Relaxed structures from a DFT study of an ordered monolayer of the amine C10H6F17N (R-NH2 → RNH2*, R = 1H,1H,2H,2H-perfluorodecyl) on bare anatase TiO2(101)

They can include metastable forms, forms that only their symmetry keeps from distorting, and reference structures, such as a clean host or a free molecule. Many lattices were held, and may come from another functional. Learned potentials proposed many of the starting structures, and made any amorphous part.

A slab (20 C, 34 F, 12 H, 2 N, 80 O and 40 Ti atoms), relaxed in rev-vdW-DF2 with the first 30 atoms held:
188
Lattice="-7.5501 -10.2475 0 5.6626 -5.1237 0 0 0 48" pbc="T T F"
O -1.89 -13.846 1
O -3.777 -8.722 1
O -0.002 -8.722 1
O -1.89 -3.598 1
O 1.886 -3.598 1
O -3.777 -11.744 1.66
O -0.002 -11.744 1.66
O -1.889 -6.62 1.66
O 1.886 -6.62 1.66
O -0.002 -1.496 1.66
Ti -1.889 -12.252 1.878
Ti -3.776 -7.128 1.878
Ti -0.001 -7.128 1.878
Ti 3.774 -7.128 1.878
Ti 1.886 -2.004 1.878
Ti -1.89 -15.026 2.408
O -5.664 -10.288 2.402
O -1.889 -10.288 2.402
Ti -3.777 -9.903 2.408
Ti -0.002 -9.903 2.408
O -3.777 -5.164 2.402
O -0.002 -5.164 2.402
O 3.773 -5.164 2.402
Ti -1.89 -4.779 2.408
Ti 1.885 -4.779 2.408
O -1.889 -13.2 3.378
O -3.776 -8.077 3.378
O -0.002 -8.077 3.378
O -1.889 -2.953 3.378
O 1.886 -2.953 3.378
O -3.776 -10.341 4.475
O -0.003 -10.335 4.469
O -1.888 -5.212 4.47
O 1.887 -5.217 4.479
O 0 -0.09 4.468
Ti -1.889 -13.709 5.337
Ti -3.776 -8.6 5.336
Ti 0.001 -8.584 5.338
Ti -1.889 -3.461 5.337
Ti 1.889 -3.476 5.337
O -3.777 -13.307 5.394
O -5.662 -8.181 5.39
O -1.889 -8.179 5.392
O 1.886 -8.178 5.393
O 0 -3.059 5.394
O -5.663 -11.808 5.979
O -1.888 -11.808 5.974
Ti 0.002 -11.421 6.028
O -3.776 -6.682 5.975
O -0.001 -6.681 5.979
O 3.775 -6.684 5.981
Ti -1.892 -6.298 6.03
Ti 0.004 -1.175 6.027
Ti -3.778 -11.429 6.054
Ti 1.887 -6.303 6.06
O -1.891 -14.755 6.886
O -3.777 -9.635 6.887
O 0.006 -9.628 6.886
O -1.897 -4.503 6.888
O 1.893 -4.511 6.894
O -3.771 -11.857 8.032
O -0.009 -11.843 8.006
O -1.882 -6.718 8.006
O 1.887 -6.734 8.042
O -0.001 -1.601 8.009
Ti -1.893 -15.175 8.855
Ti -3.776 -10.084 8.859
Ti 0.001 -10.052 8.857
O -5.663 -9.674 8.917
O -1.887 -9.67 8.916
O 1.886 -9.672 8.941
Ti 1.892 -4.956 8.866
Ti -1.89 -4.922 8.857
O 3.774 -4.555 8.94
O 0.001 -4.545 8.916
O -1.887 -13.306 9.519
O -3.775 -8.169 9.48
O -0.002 -8.18 9.528
Ti -5.657 -7.776 9.545
Ti -1.897 -7.772 9.542
O -1.888 -3.054 9.527
O 1.891 -3.054 9.516
Ti 0.01 -2.651 9.547
Ti -3.779 -12.909 9.633
Ti 1.885 -7.783 9.642
O -3.775 -11.127 10.435
O -0.006 -11.137 10.42
O -1.885 -6.011 10.422
O 1.882 -6.005 10.447
O 0.003 -0.89 10.423
O -5.627 -8.256 11.506
O -1.92 -8.255 11.505
O 0.015 -3.134 11.509
O -3.772 -13.389 11.574
O 1.889 -8.256 11.595
Ti -0.003 -11.532 12.44
Ti -1.89 -6.403 12.437
Ti 0.01 -1.282 12.436
Ti -3.771 -11.592 12.479
O -5.651 -11.169 12.471
O -1.889 -11.153 12.461
Ti 1.89 -6.448 12.478
O -3.781 -6.004 12.471
O -0.002 -6.04 12.473
O 3.776 -6.025 12.48
Ti -5.636 -9.194 13.023
Ti -1.923 -9.191 13.017
Ti 0.003 -4.067 13.023
O -1.848 -14.83 13.231
Ti 1.874 -9.218 13.211
Ti 3.771 -4.114 13.186
O -3.773 -9.716 13.3
O -0.035 -9.7 13.27
O -1.866 -4.585 13.271
O 1.867 -4.581 13.295
O 0.002 -12.704 13.904
O -1.918 -7.572 13.908
O -0.024 -2.451 13.915
O -3.769 -12.678 13.956
O 1.887 -7.538 13.983
H -3.121 -5.849 15.209
H 4.415 -5.836 15.225
N -3.654 -4.976 15.336
N 3.994 -4.9 15.312
H -0.171 -8.583 15.424
H 1.936 -3.172 15.368
H 0.248 -11.182 15.628
H 4.721 -4.289 15.703
H 2.147 -5.724 15.809
H -3.034 -4.325 15.833
F -5.419 -10.823 16.227
C 0.807 -10.398 16.157
C 2.831 -4.973 16.228
C -0.112 -9.186 16.343
C 2.073 -3.65 16.349
F -0.46 -6.254 16.504
H -1.13 -9.538 16.581
H 1.072 -3.856 16.757
F -3.544 -12.577 16.875
H 1.098 -10.808 17.14
H 3.14 -5.329 17.227
F 1.614 -7.825 17.279
C 2.72 -2.646 17.274
C -5.638 -11.553 17.37
F 0.573 -1.609 17.432
C 0.314 -8.281 17.473
C -0.614 -7.029 17.63
F -1.913 -7.47 17.669
F -5.025 -8.411 17.819
F -1.429 -14.344 17.889
F -1.139 -4.093 17.886
C -5.885 -9.197 18.533
C -5.3 -10.659 18.604
F 2.831 -3.162 18.555
F -3.944 -10.563 18.719
F 0.321 -8.966 18.669
F -1.355 -11.775 18.827
F 0.94 -5.707 18.848
C -0.362 -6.13 18.89
C -1.297 -4.867 19.008
F -2.59 -5.298 19.057
F 3.917 -7.028 19.321
F -5.8 -11.269 19.719
C -0.642 -12.13 19.938
F 0.588 -11.542 19.873
C -6.1 -8.566 19.952
F -0.549 -6.886 20.007
F 0.281 -3.53 20.189
F -1.93 -9.436 20.33
C -1.008 -3.968 20.269
F 2.418 -8.252 20.419
C -1.946 -2.712 20.407
F -1.536 -14.272 20.512
F -5.006 -8.843 20.721
F 3.261 -4.864 20.782
F -2.707 -11.981 21.128
C -1.399 -11.602 21.204
C -1.387 -10.052 21.403
F -1.154 -4.734 21.388
F -0.135 -9.588 21.599
C 3.954 -6.985 21.703
F -0.406 -1.458 21.745
C 3.061 -5.702 21.82
F 1.751 -6.031 21.873
F -0.83 -12.164 22.313
F -2.132 -9.756 22.493
F 3.69 -7.753 22.798
F 3.393 -5.061 22.963

A slab (20 C, 34 F, 12 H, 2 N, 80 O and 40 Ti atoms), relaxed in rev-vdW-DF2 with the first 30 atoms held:
188
Lattice="-9.4376 5.1237 0 0 -10.2475 0 0 0 48" pbc="T T F"
O -0.002 -8.722 1
O -5.665 -3.598 1
O -1.889 -3.598 1
O -7.552 1.525 1
O -3.777 1.525 1
O -5.664 -6.62 1.66
O -1.889 -6.62 1.66
O -7.552 -1.497 1.66
O -3.777 -1.497 1.66
O -0.002 -1.496 1.66
Ti -3.776 -7.128 1.878
Ti -0.001 -7.128 1.878
Ti -5.664 -2.004 1.878
Ti -1.889 -2.004 1.878
Ti -7.551 3.12 1.878
Ti -0.002 -9.903 2.408
O -7.552 -5.164 2.402
O -3.777 -5.164 2.402
O -0.002 -5.164 2.402
Ti -5.665 -4.779 2.408
Ti -1.89 -4.779 2.408
O -5.664 -0.04 2.402
O -1.889 -0.041 2.402
Ti -7.552 0.345 2.408
Ti -3.777 0.345 2.408
O -3.776 -8.077 3.378
O -0.001 -8.077 3.378
O -5.664 -2.953 3.378
O -1.889 -2.953 3.378
O -7.552 2.171 3.378
O -5.665 -5.211 4.469
O -1.89 -5.212 4.47
O -7.55 -0.092 4.48
O -3.778 -0.09 4.469
O -0.003 -0.092 4.479
Ti -9.436 -3.477 5.335
Ti -5.665 -3.46 5.336
Ti -1.89 -3.462 5.336
Ti -7.553 1.645 5.335
Ti -3.776 1.663 5.339
O -1.887 -8.18 5.391
O -7.552 -3.057 5.397
O -3.777 -3.053 5.389
O -0.002 -3.058 5.396
O -5.667 2.066 5.391
O -3.777 -6.684 5.974
O -0.002 -6.683 5.979
Ti -5.67 -6.302 6.027
Ti -1.886 -6.303 6.03
O -5.666 -1.56 5.985
O -1.89 -1.56 5.984
Ti -3.777 -1.17 6.031
O -7.553 3.565 5.974
Ti -7.556 -1.182 6.066
Ti 0.001 -1.185 6.06
O -9.433 -4.507 6.895
O -5.668 -4.505 6.886
O -1.89 -4.506 6.888
O -7.555 0.617 6.896
O -3.778 0.619 6.884
O -5.672 -6.721 8.003
O -1.884 -6.724 8.01
O -7.56 -1.605 8.04
O -3.78 -1.593 8.014
O -9.434 3.519 8.033
Ti -5.668 -4.921 8.849
Ti -0.002 -10.072 8.856
Ti -1.89 -4.924 8.852
O -7.554 -4.548 8.944
O -3.778 -4.54 8.921
O -0.003 -4.55 8.939
Ti -7.553 0.171 8.864
Ti -3.777 0.197 8.867
O -5.667 0.579 8.917
O -1.887 0.582 8.916
O -3.778 -8.171 9.495
O -0.003 -8.177 9.534
O -1.892 -3.052 9.51
O -5.666 -3.049 9.513
O -7.554 2.071 9.528
Ti -5.671 2.478 9.546
Ti -1.887 -7.772 9.557
Ti -7.56 -2.665 9.642
Ti 0 -2.668 9.628
Ti -3.779 -2.636 9.559
O -5.655 -6.012 10.413
O -1.889 -6.011 10.422
O -7.547 -0.877 10.445
O -3.769 -0.874 10.432
O -0.023 -0.881 10.434
O -1.916 -8.257 11.527
O -3.779 -3.111 11.515
O -5.641 1.992 11.514
O -7.541 -3.122 11.583
O -0.024 -3.132 11.57
Ti -5.682 -6.398 12.431
Ti -1.882 -6.395 12.438
O -7.557 -5.992 12.422
Ti -0.002 -1.301 12.434
O -3.779 -6.034 12.46
Ti -7.541 -1.313 12.458
Ti -3.773 -1.293 12.495
O -9.43 -0.88 12.468
O -5.656 -0.903 12.485
O -1.895 -0.907 12.507
Ti -3.778 -4.076 13.01
Ti -5.655 1.074 13.041
Ti -1.896 -9.171 13.06
O -1.911 -4.568 13.246
Ti -7.568 -4.085 13.208
Ti -9.405 1.031 13.185
O -0.029 -9.69 13.264
O -5.65 -4.579 13.261
O -7.52 0.548 13.288
O -3.78 0.545 13.318
O -1.863 -7.547 13.923
O -3.78 -2.482 13.932
O -9.337 2.724 13.942
O -5.711 2.693 13.91
O -7.573 -2.405 13.974
H -7.789 4.146 14.996
N -7.603 -5.115 15.235
H -0.947 -5.639 15.299
N -0.103 -5.05 15.285
H -8.751 -0.584 15.339
H -1.416 -2.767 15.44
H -5.575 -5.44 15.621
H -8.453 -4.785 15.706
H -6.132 -2.923 15.796
F -1.634 -0.148 16.062
C -6.451 -5.056 16.163
C -1.267 -3.185 16.445
H -8.571 1.562 16.378
C -0.066 -4.138 16.452
C -6.152 -3.631 16.64
H -2.195 -3.703 16.741
H -6.616 -5.719 17.029
F -3.289 -1.332 16.957
H -5.164 -3.614 17.123
F -8.435 -3.059 17.1
C -2.038 -0.84 17.188
F -3.824 1.381 17.247
F -7.081 -0.83 17.257
F -9.213 3.608 17.292
F -1.811 -7.937 17.375
H -0.042 -4.704 17.397
C -1.057 -2.035 17.405
C -7.163 -3.152 17.66
F -3.941 -6.119 17.931
C -2.733 -8.688 18.048
C -6.849 -1.743 18.26
C -2.109 0.161 18.391
F -5.526 -1.67 18.594
F -7.265 -4.059 18.694
F -1.192 -2.452 18.715
F -0.849 0.368 18.871
C -3.336 -6.363 19.137
F -2.098 -5.791 19.116
F -7.106 0.961 19.145
F -8.993 -1.328 19.203
C -3.184 -7.906 19.334
F -3.79 -3.562 19.255
F -2.874 -0.41 19.371
C -7.664 -1.342 19.535
F -4.393 1.849 19.73
F -5.506 -5.804 19.941
C -7.275 0.05 20.151
F -2.268 -8.109 20.325
C -4.191 -5.685 20.269
F -9.404 1.065 20.406
C -3.873 -4.169 20.467
F -7.465 -2.274 20.507
F -6.096 -0.096 20.823
F -2.711 -3.999 21.123
C -8.35 0.615 21.143
F -4.862 -3.59 21.177
F -6.948 2.551 21.296
F -3.97 -6.309 21.462
F -9.396 3.506 21.547
F -8.783 -0.386 21.962
C -7.811 1.794 22.034
C -8.938 2.736 22.574
F -0.527 -3.149 23.057
F -7.13 1.263 23.091
F -7.374 -5.865 23.347
C -8.484 3.701 23.718
F -0.041 -0.541 23.959
F -8.224 3.024 24.855
